Relaxed crystal structures

Ga2SbP (I-42d), relaxed in r2SCAN:
{"group": "I-42d", "cell": {"a": 5.795, "c": 11.494}, "sites": [["Ga", "8d", 0.2872, 0.25, 0.125], ["Sb", "4a", 0, 0, 0], ["P", "4b", 0, 0, 0.5]]}

CuGa3P2Se2 (P-4m2), relaxed in r2SCAN:
{"group": "P-4m2", "cell": {"a": 3.884, "c": 11.143}, "sites": [["Cu", "1a", 0, 0, 0], ["Ga", "1d", 0, 0, 0.5], ["Ga", "2f", 0.5, 0.5, 0.2578], ["P", "2g", 0, 0.5, 0.3783], ["Se", "2g", 0, 0.5, 0.8745]]}

Ga2BiP (I-42d), relaxed in r2SCAN:
{"group": "I-42d", "cell": {"a": 5.902, "c": 11.628}, "sites": [["Ga", "8d", 0.2978, 0.25, 0.125], ["Bi", "4a", 0, 0, 0], ["P", "4b", 0, 0, 0.5]]}

ZnGaPS (R3m), relaxed in r2SCAN:
{"group": "R3m", "cell": {"a": 3.834, "c": 18.836}, "sites": [["Zn", "3a", 0, 0, 0], ["Ga", "3a", 0, 0, 0.4972], ["P", "3a", 0, 0, 0.1242], ["S", "3a", 0, 0, 0.6218]]}

ZnGaPS (P3m1), relaxed in r2SCAN:
{"group": "P3m1", "cell": {"a": 3.836, "c": 18.816}, "sites": [["Zn", "1a", 0, 0, 0], ["P", "1a", 0, 0, 0.1243], ["Ga", "1b", "1/3", "2/3", 0.1647], ["P", "1b", "1/3", "2/3", 0.2924], ["Ga", "1c", "2/3", "1/3", 0.3326], ["P", "1c", "2/3", "1/3", 0.4605], ["Ga", "1a", 0, 0, 0.4999], ["S", "1a", 0, 0, 0.6249], ["Zn", "1b", "1/3", "2/3", 0.6684], ["S", "1b", "1/3", "2/3", 0.7898], ["Zn", "1c", "2/3", "1/3", 0.8337], ["S", "1c", "2/3", "1/3", 0.955]]}
